Relaxed structures: amorphous B64H15Si14N7 at 2.358 g/cm³

A learned potential made each cell by melting and quenching, and DFT then relaxed it at 0 K.

A cell of the glass, at a fixed density (B73H17N8Si16), relaxed in r2SCAN+rVV10:
114
Lattice="9.8756 0 0 0 9.8756 0 0 0 9.8756" pbc="T T T"
H 2.717 1.483 0.206
B 6.417 9.227 0.263
B 0.761 4.165 0.388
B 4.571 9.28 0.369
B 5.438 0.869 0.484
Si 8.877 1.397 0.642
B 2.183 5.228 0.683
Si 1.769 8.485 0.764
H 5.887 4.375 1.187
H 6.909 8.78 1.289
H 1.805 1.807 1.402
Si 4.584 7.106 1.445
H 0.457 8.624 1.417
H 5.194 1.434 1.495
B 7.701 6.224 1.701
B 1.513 6.338 1.708
Si 9.533 3.33 1.763
B 3.492 9.063 1.822
N 9.005 0.239 2.035
B 6.503 4.912 2.05
B 3.117 5.905 2.026
B 8.221 4.675 2.396
B 6.139 6.601 2.492
B 2.763 7.593 2.458
B 1.905 1.567 2.57
Si 7.618 9.358 2.643
N 0.51 6.446 2.845
H 4.27 2.765 2.896
B 8.885 6.235 2.933
B 7.591 7.427 3.026
B 3.077 0.365 3.059
B 9.829 0.482 3.258
B 0.427 2.188 3.279
B 3.395 2.115 3.396
N 6.617 0.56 3.48
B 7.002 4.065 3.512
B 1.362 7.653 3.458
B 5.707 5.264 3.595
B 1.884 2.947 3.706
Si 3.709 5.437 3.88
Si 7.209 2.148 4.097
B 8.468 4.883 4.109
B 0.954 5.904 4.244
B 6.321 6.861 4.231
B 0.933 8.977 4.421
B 9.139 1.672 4.456
B 8.063 6.639 4.501
B 3.809 0.816 4.564
B 2.458 9.715 4.649
B 1.632 4.318 4.736
B 6.9 5.278 4.828
Si 5.581 9.843 4.76
B 0.664 2.761 4.994
B 9.813 4.491 5.099
B 5.167 7.892 5.063
B 9.432 9.854 5.05
B 1.137 7.286 5.193
B 3.691 7.167 5.322
H 6.464 2.277 5.381
Si 3.074 2.606 5.434
B 9.44 6.554 5.619
B 3.591 5.692 5.946
Si 8.257 8.345 5.89
B 9.844 1.418 6.038
B 1.21 0.032 6.071
B 2.946 0.662 6.134
B 2.742 4.35 6.144
N 6.575 5.068 6.246
N 9.442 5.239 6.431
B 2.324 6.968 6.372
B 1.522 1.729 6.546
B 6.02 0.233 6.669
Si 5.322 6.12 6.686
B 5.172 8.617 6.767
H 4.908 2.497 6.938
Si 8.31 2.234 7.042
Si 7.906 4.453 7.088
B 4.251 0.123 7.193
Si 0.382 7.698 7.202
B 6.841 8.599 7.322
N 1.153 9.18 7.364
B 5.234 1.501 7.527
B 2.121 4.594 7.75
B 0.476 5.185 7.663
B 6.928 1.188 7.939
B 1.852 6.309 7.922
B 0.422 2.086 7.984
B 5.58 7.484 7.999
H 3.147 8.228 8.402
B 4.236 8.662 8.414
H 2.677 1.981 8.54
B 0.76 3.717 8.519
H 8.737 9.371 8.721
B 7.558 9.504 8.698
B 0.251 6.569 8.784
Si 1.418 0.048 8.896
B 4.312 0.741 8.917
B 6.939 7.906 8.927
B 7.827 4.606 9.01
B 2.931 5.568 9.036
H 4.107 5.672 8.98
N 2.862 1.158 9.114
B 5.756 1.966 9.076
N 0.19 1.186 9.178
B 9.516 4.954 9.162
H 6.863 5.351 9.164
H 5.632 3.112 9.332
B 2.293 3.965 9.429
B 5.27 7.86 9.622
B 7.081 0.976 9.673
H 7.622 3.656 9.688
Si 8.19 6.524 9.677
B 1.665 6.695 9.731
H 3.163 3.244 9.768

A cell of the glass, at a fixed density (B73H17N8Si16), relaxed in r2SCAN+rVV10:
114
Lattice="9.8756 0 0 0 9.8756 0 0 0 9.8756" pbc="T T T"
B 4.864 2.33 0.024
N 7.119 7.468 0.291
B 5.361 5.187 0.451
N 3.973 7.82 0.521
Si 8.806 0.138 0.605
B 8.597 4.323 0.596
Si 3.519 6.084 0.606
Si 0.288 6.936 0.742
B 5.742 3.591 0.821
Si 3.073 9.356 0.751
B 4.415 0.893 0.932
H 2.455 2.242 1.103
B 7.266 1.256 1.175
B 7.443 3.144 1.187
Si 0.497 3.526 1.159
Si 5.592 8.043 1.231
B 8.188 7.178 1.441
B 5.837 0.096 1.467
B 4.507 2.612 1.837
B 8.949 5.54 1.764
B 9.275 8.491 1.83
B 2.331 5.02 2.049
B 5.095 4.808 2.069
H 0.233 0.742 2.212
B 2.683 2.671 2.196
B 0.788 5.61 2.279
B 1.075 8.149 2.258
N 2.281 8.944 2.265
B 6.339 3.612 2.471
H 5.598 7.341 2.512
B 4.83 0.998 2.57
B 3.661 4.069 2.687
B 7.361 2.304 2.762
B 6.499 0.809 2.865
B 7.817 6.191 2.884
B 0.335 2.941 3.095
B 8.157 7.938 3.075
B 0.212 1.229 3.298
B 6.374 5.266 3.264
B 5.657 2.271 3.369
B 9.343 5.439 3.441
H 0.977 7.46 3.399
H 4.136 0.382 3.45
B 1.747 2.141 3.532
B 9.816 8.267 3.594
B 8.709 2.326 3.717
Si 2.879 9.294 3.864
B 2.655 4.665 3.973
Si 7.367 9.459 4.109
B 9.35 3.797 4.349
B 8.837 6.897 4.274
B 0.27 9.706 4.422
B 1.393 3.608 4.535
B 8.864 0.876 4.593
B 5.738 6.018 4.557
B 1.733 0.729 4.699
Si 4.303 3.022 4.698
Si 7.754 5.063 4.803
N 3.644 8.219 4.899
B 2.536 2.182 5.055
B 3.295 5.39 5.333
B 8.721 2.465 5.519
H 0.911 6.268 5.514
B 6.247 7.144 5.609
B 6.388 8.861 5.726
B 8.064 6.739 5.833
B 3.268 7.05 5.776
B 0.229 0.587 5.938
B 0.121 3.648 5.937
B 4.68 8.603 5.91
B 4.824 5.945 6.039
H 7.662 2.596 6.072
H 5.374 1.308 6.204
B 4.246 4.264 6.234
B 1.895 6.11 6.163
B 1.689 3.102 6.345
B 1.808 1.382 6.427
B 5.476 0.196 6.644
H 9.64 4.575 6.599
B 0.258 2.149 6.792
Si 0.089 8.726 6.837
B 2.544 4.443 6.937
B 7.026 7.553 7.035
H 8.005 0.207 7.199
B 6.979 9.457 7.217
B 5.476 4.774 7.347
B 2.435 7.241 7.318
B 4.162 7.409 7.3
H 6.482 4.134 7.37
B 8.715 7.373 7.392
N 1.639 8.47 7.352
B 5.607 6.511 7.609
B 4.33 9.177 7.588
Si 2.496 0.02 7.764
B 1.677 5.744 7.82
H 4.549 1.954 7.883
B 4.049 4.006 7.929
H 9.788 2.071 8.006
Si 9.644 5.962 8.405
B 5.795 9.834 8.373
H 3.144 2.289 8.641
N 4.115 2.599 8.556
H 7.128 2.617 8.66
B 2.832 4.973 8.736
H 4.98 8.822 8.655
B 4.571 5.318 8.853
Si 7.861 8.584 8.862
N 8.337 5.036 9.109
Si 6.832 5.895 9.282
N 1.98 0.266 9.45
H 2.436 4.155 9.534
B 6.633 2.407 9.722
B 5.818 0.883 9.793
Si 0.724 1.401 9.802

A cell of the glass, at a fixed density (B73H17N8Si16), relaxed in r2SCAN+rVV10:
114
Lattice="9.8756 0 0 0 9.8756 0 0 0 9.8756" pbc="T T T"
B 5.575 2.387 0.127
Si 4.07 6.242 0.137
B 0.693 6.305 0.133
B 1.5 3.594 0.237
B 2.207 5.54 0.387
Si 6.519 4.037 0.52
B 2.758 9.435 0.622
B 5.171 9.504 0.591
N 5.428 5.348 0.739
Si 9.328 4.866 0.81
B 0.178 7.896 0.759
B 2.476 1.152 1.019
H 5.729 8.551 1.032
B 3.945 2.3 1.095
Si 0.214 0.021 1.248
N 0.427 3.532 1.225
H 7.596 8.027 1.215
B 5.42 1.144 1.44
B 1.691 8.536 1.584
B 3.903 0.473 1.737
B 8.642 8.205 1.743
B 1.303 6.806 1.768
N 4.023 7.012 1.843
H 4.703 7.78 1.898
N 7.004 3.864 2.229
N 8.92 5.629 2.31
B 1.419 1.414 2.363
Si 4.865 5.539 2.355
B 2.733 7.396 2.423
B 0.38 2.782 2.472
Si 3.584 3.596 2.602
B 9.606 6.869 2.604
B 8.779 9.656 2.747
B 6.184 1.453 2.92
B 7.277 2.714 2.982
Si 7.5 5.248 3.025
B 7.746 1.022 3.074
N 6.158 6.217 3.245
B 1.527 9.552 3.211
B 3.478 0.056 3.313
B 1.892 2.837 3.388
B 8.613 8.038 3.442
B 8.85 2.403 3.755
B 2.803 8.409 3.807
B 2.222 1.199 3.892
Si 1.685 6.64 4.051
Si 6.761 7.605 4.104
Si 4.876 2.487 4.159
H 7.84 3.064 4.226
B 0.422 3.359 4.174
B 9.677 9.229 4.195
B 8.74 0.731 4.427
N 5.72 8.913 4.396
H 0.319 4.493 4.534
H 8.189 4.81 4.479
B 4.273 9.117 4.645
Si 6.657 0.444 4.661
B 9.78 7.512 4.74
B 1.297 8.678 4.743
B 3.755 0.934 4.791
B 1.508 2.362 5.077
B 9.651 2.033 5.241
Si 4.781 4.333 5.545
B 2.141 0.889 5.605
B 8.005 5.31 5.633
B 7.164 6.795 5.723
B 3.333 8.197 5.797
H 6.434 1.168 5.931
Si 3.076 5.968 5.939
B 6.36 5.326 6.138
B 8.903 6.718 6.084
B 1.918 9.218 6.24
B 3.541 9.853 6.261
H 4.352 3.57 6.773
Si 2.182 3.082 6.872
H 7.359 3.156 6.859
B 7.509 4.324 6.949
B 9.096 5.1 7.034
B 6.007 6.8 7.015
B 4.33 7.226 6.965
B 7.669 7.697 7.074
Si 9.604 2.207 7.242
H 1.406 8.751 7.263
B 2.022 5.126 7.429
H 5.849 2.103 7.51
B 0.556 4.149 7.566
B 4.525 8.694 7.718
B 6.336 5.293 7.832
B 3.956 0.514 7.9
H 3.034 4.574 7.856
B 8.848 6.672 7.893
Si 0.823 0.293 8.083
B 3.172 1.951 8.185
H 8.477 2.142 8.202
B 8.426 8.584 8.196
B 5.259 1.662 8.439
H 5.495 4.708 8.393
B 7.949 5.192 8.421
B 7.095 6.748 8.431
B 3.514 7.412 8.541
B 1.843 6.602 8.67
B 5.302 9.723 8.724
B 0.196 7.474 8.862
B 1.213 4.913 9.004
H 4.139 4.07 9.06
B 2.422 0.682 9.159
B 4.154 2.919 9.312
B 3.793 9.018 9.275
B 9.529 9.088 9.257
H 6.87 7.234 9.489
N 8.029 4.482 9.709
H 7.459 0.759 9.785
B 6.276 0.857 9.796
B 2.614 2.408 9.75

A cell of the glass, at a fixed density (B73H17N8Si16), relaxed in r2SCAN+rVV10:
114
Lattice="9.8756 0 0 0 9.8756 0 0 0 9.8756" pbc="T T T"
B 3.706 0.925 0.044
B 8.289 8.796 0.056
B 8.262 4.456 0.227
N 2.066 6.126 0.22
B 3.026 2.59 0.348
B 6.416 5.007 0.314
B 7.719 6.158 0.293
B 1.972 1.119 0.371
N 5.781 2.442 0.465
Si 0.711 7.201 0.715
Si 6.183 0.832 0.948
H 8.818 1.987 0.916
B 6.721 3.467 0.903
Si 5.726 8.18 0.895
N 4.481 0.189 1.137
B 8.42 3.033 1.31
B 9.171 5.919 1.252
N 3.244 3.612 1.395
Si 2.241 4.986 1.446
H 0.838 4.002 1.512
B 6.343 6.28 1.474
H 2.079 8.957 1.523
B 9.532 4.35 1.613
B 8.12 8.724 1.835
B 1.46 0.265 1.873
B 7.894 6.909 1.855
N 6.665 9.343 2.044
B 6.089 4.574 2.205
B 1.208 8.349 2.226
H 4.145 6.792 2.408
B 7.229 3.152 2.57
B 9.589 9.381 2.563
Si 4.353 3.66 2.781
Si 3.901 0.609 2.855
H 6.758 2.109 2.916
B 8.843 3.48 2.92
N 2.229 0.833 3.014
B 9.103 5.292 3.074
B 2.154 5.692 3.215
B 7.124 5.922 3.153
B 3.533 6.64 3.42
N 4.566 2.059 3.474
B 1.983 7.487 3.54
B 7.738 7.514 3.473
H 9.509 2.692 3.557
Si 6.199 9.009 3.738
B 7.693 4.442 3.77
N 4.469 9.139 3.781
Si 9.154 0.819 3.993
H 1.336 3.375 4.017
B 0.623 5.802 4.03
B 3.477 4.887 4.072
B 1.677 4.437 4.417
B 6.411 7.016 4.377
B 3.682 8.067 4.405
Si 1.454 0.376 4.484
Si 9.207 8.211 4.542
B 4.809 6.449 4.621
Si 6.947 0.931 4.912
B 5.121 1.878 4.867
B 0.961 7.162 5.049
B 2.077 8.419 5.098
H 2.03 1.787 5.158
B 4.489 4.964 5.416
B 2.846 4.483 5.713
B 1.191 5.507 5.732
Si 7.824 4.295 5.816
Si 5.705 3.453 5.928
B 6.347 7.2 6.108
H 2.517 5.657 6.161
B 3.402 8.601 6.181
B 2.343 1.541 6.326
B 4.119 1.646 6.418
B 5.085 6.067 6.535
B 8.704 8.588 6.452
B 7.212 0.139 6.64
B 4.758 7.774 6.741
B 2.946 3.107 6.771
Si 0.034 4.064 6.943
B 6.902 5.77 6.854
B 3.233 0.194 7.048
B 8.794 0.192 7.14
B 6.22 8.579 7.206
B 0.503 5.925 7.346
B 7.563 7.43 7.343
B 1.527 0.348 7.413
B 1.349 2.488 7.547
B 9.359 7.32 7.619
B 0.156 9.064 7.563
B 4.486 2.917 7.759
B 4.088 6.585 7.911
B 6.195 0.217 8.034
B 7.713 1.167 7.963
H 7.101 5.335 7.996
B 4.658 1.034 8.116
H 7.77 2.349 8.071
Si 5.398 4.956 8.366
Si 2.202 6.065 8.386
B 2.888 3.328 8.509
H 2.857 4.508 8.745
B 2.552 0.062 8.842
B 1.033 1.131 8.825
B 9.093 0.117 8.854
H 4.56 7.096 8.903
H 8.655 4.217 9.003
B 8.154 7.303 8.993
B 6.732 8.508 8.972
B 9.682 8.185 9.114
H 2.542 8.784 9.156
B 7.374 0.239 9.399
H 9.726 1.082 9.408
B 4.649 2.305 9.387
B 1.525 2.63 9.383
H 0.72 3.411 9.716

A cell of the glass, at a fixed density (B71H17N8Si15), relaxed in r2SCAN+rVV10:
111
Lattice="9.7545 0 0 0 9.7545 0 0 0 9.7545" pbc="T T T"
B 8.423 5.876 0.081
B 2.343 3.85 0.227
H 6.262 3.874 0.222
Si 5.979 7.847 0.217
B 5.144 4.211 0.426
B 4.462 6.523 0.453
Si 1.461 9.344 0.524
B 2.648 6.798 0.767
H 3.766 1.868 0.88
B 3.782 3.052 0.857
H 1.901 7.765 0.993
Si 7.958 9.706 1.021
N 9.452 2.743 1.316
N 8.038 5.311 1.34
H 4.446 0.321 1.512
B 2.155 5.45 1.749
B 5.054 5.52 1.861
B 8.58 1.683 2
B 2.841 3.793 2.04
B 6.862 8.253 1.982
B 4.624 3.891 2.092
B 3.772 6.676 2.094
H 9.335 7.439 2.092
Si 9.268 4.306 2.154
B 8.551 8.298 2.33
N 0.836 5.502 2.401
Si 6.887 6.194 2.371
B 1.464 0.114 2.522
B 9.406 0.054 2.504
H 1.627 1.303 2.511
H 2.104 3.147 2.697
B 4.438 9.717 2.709
H 5.393 3.196 2.76
B 3.609 5.088 2.835
B 4.089 8.031 3.145
Si 6.87 2.142 3.16
B 5.743 8.732 3.181
B 2.901 9.347 3.467
H 3.384 2.109 3.631
B 5.643 0.715 3.814
B 9.062 1.025 3.847
B 3.836 1.057 3.907
Si 0.524 6.303 3.86
B 8.497 9.003 3.936
H 3.413 5.129 4.01
B 8.96 3.888 4.064
B 0.487 9.477 4.063
B 7.043 6.224 4.465
B 7.531 3.23 4.631
B 6.744 9.15 4.561
B 5.142 7.811 4.687
B 3.35 8.168 4.747
B 0.678 3.454 4.821
B 9.731 8.005 4.772
B 9.022 2.268 4.956
N 5.613 6.456 4.952
H 2.576 7.289 5.041
B 7.962 7.647 4.969
B 3.082 0.094 5.148
B 9.74 4.978 5.07
B 7.883 4.914 5.16
B 4.566 1.055 5.475
B 6.398 0.731 5.665
B 2.033 3.416 5.683
B 7.456 2.064 5.924
N 5.286 3.846 6.03
B 6.807 3.687 6.126
H 3.245 5.509 6.137
Si 4.936 5.482 6.147
B 4.228 8.78 6.189
B 6.217 8.806 6.216
Si 1.597 0.803 6.289
B 0.621 2.513 6.276
Si 4.008 2.771 6.334
B 9.049 7.352 6.32
B 0.767 4.36 6.548
B 9.19 5.647 6.485
Si 0.879 8.472 6.744
B 5.281 0.302 6.882
B 8.88 1.88 6.866
B 2.465 4.599 6.854
B 7.434 7.789 6.909
B 7.694 4.929 7.022
H 8.946 0.782 7.285
B 7.881 3.227 7.608
N 5.312 5.914 7.736
B 6.753 6.101 7.748
B 9.666 3.065 7.847
Si 3.014 8.045 7.758
B 9.17 4.699 7.935
B 8.829 8.253 7.88
N 3.882 2.357 8.106
B 5.095 1.358 8.278
Si 2.381 1.294 8.426
H 6.112 1.941 8.403
H 0.415 6.72 8.45
H 7.147 0.346 8.461
B 2.835 4.831 8.469
H 7.348 2.988 8.634
B 7.549 7.264 8.736
B 4.505 5.338 8.828
B 7.804 9.183 8.809
B 3.895 3.616 9.03
B 3.162 6.44 8.955
N 2.943 9.44 9.13
B 0.22 5.706 9.163
B 9.25 7.234 9.27
B 9.497 8.867 9.382
Si 4.723 9.719 9.541
Si 0.749 2.67 9.63
B 1.803 5.536 9.691

A cell of the glass, at a fixed density (B73H17N8Si16), relaxed in r2SCAN+rVV10:
114
Lattice="9.8756 0 0 0 9.8756 0 0 0 9.8756" pbc="T T T"
B 5.818 2.801 0.133
B 7.939 7.957 0.194
H 5.509 6.721 0.607
B 6.591 9.054 0.596
B 5.113 5.489 0.813
B 8.198 9.706 0.814
B 3.199 3.489 0.915
B 6.431 4.292 0.87
Si 3.762 0.211 1.019
Si 8.404 5.09 1.048
B 4.392 2.187 1.052
B 6.523 7.415 1.2
B 1.83 4.794 1.294
Si 1.309 8.274 1.255
B 9.21 8.341 1.447
N 2.058 9.847 1.387
Si 1.01 1.352 1.489
B 1.71 3.128 1.563
B 8.119 6.937 1.608
B 3.677 4.967 1.728
B 5.784 2.967 1.899
B 6.999 0.164 2.065
N 9.267 4.1 2.11
B 5.927 8.653 2.249
B 5.385 4.607 2.332
B 4.113 3.376 2.366
N 2.28 7.342 2.363
B 2.276 5.836 2.542
B 8.603 9.535 2.533
B 0.793 4.209 2.58
N 4.448 9.097 2.556
B 6.177 1.443 2.785
B 6.935 7.304 2.897
B 8.617 7.852 3.026
B 1.453 2.519 3.191
B 8.445 3.654 3.218
B 6.973 2.775 3.324
Si 3.476 7.899 3.402
B 7.196 8.937 3.429
Si 9.771 0.887 3.547
B 3.174 2.289 3.525
Si 4.542 0.779 3.633
B 5.938 4.848 3.885
B 1.252 5.402 3.989
B 8.428 2.163 4.1
B 3.005 5.483 4.077
B 6.811 6.249 4.163
B 0.81 3.784 4.335
B 7.667 4.734 4.344
B 3.58 3.658 4.449
N 3.965 6.615 4.403
Si 9.755 6.875 4.377
B 6.841 1.843 4.689
H 2.911 8.919 4.673
B 2.109 2.665 4.832
B 9.112 3.716 4.795
B 6.492 3.55 4.963
B 4.97 4.184 5.142
B 5.18 6.052 5.127
Si 6.143 9.752 5.072
B 0.656 0.124 5.182
B 2.144 4.444 5.197
H 8.575 2.65 5.338
B 8.144 6.12 5.295
B 0.57 8.268 5.534
B 2.146 9.208 5.692
H 8.154 9.302 5.667
B 1.763 1.274 5.799
B 6.728 6.924 5.784
B 8.071 4.422 5.946
H 6.826 8.094 5.957
B 9.241 9.273 6.125
B 6.256 1.722 6.439
B 5.831 3.623 6.561
B 4.73 5.007 6.611
B 0.172 1.027 6.721
H 9.302 1.952 6.678
H 2.024 6.614 6.661
B 3.026 0.533 6.842
B 1.599 7.778 6.803
B 5.673 6.366 6.949
H 5.312 2.538 6.959
Si 2.836 5.077 6.978
B 7.437 5.904 7.033
Si 4.998 0.305 7.054
H 7.228 1.677 7.132
B 9.831 8.015 7.197
B 2.802 8.773 7.329
B 7.425 4.107 7.396
H 3.756 8.094 7.45
B 1.77 1.557 7.503
H 5.251 7.205 7.655
B 5.976 4.827 7.802
B 9.288 9.608 7.762
H 1.934 2.677 7.872
H 8.155 9.72 8.128
Si 8.584 6.869 8.342
B 2.306 0.208 8.385
B 0.622 0.6 8.45
H 3.86 2.569 8.412
B 1.321 8.502 8.402
N 2.613 5.211 8.656
Si 8.606 3.601 8.909
H 2.98 0.658 9.239
H 4.59 7.85 9.176
Si 5.11 9.232 9.227
B 5.397 4.428 9.31
N 9.403 5.276 9.255
H 6.536 2.055 9.414
B 4.219 3.094 9.404
B 3.692 4.752 9.649
Si 1.273 5.795 9.579
N 1.417 7.541 9.551
Si 9.256 1.364 9.816
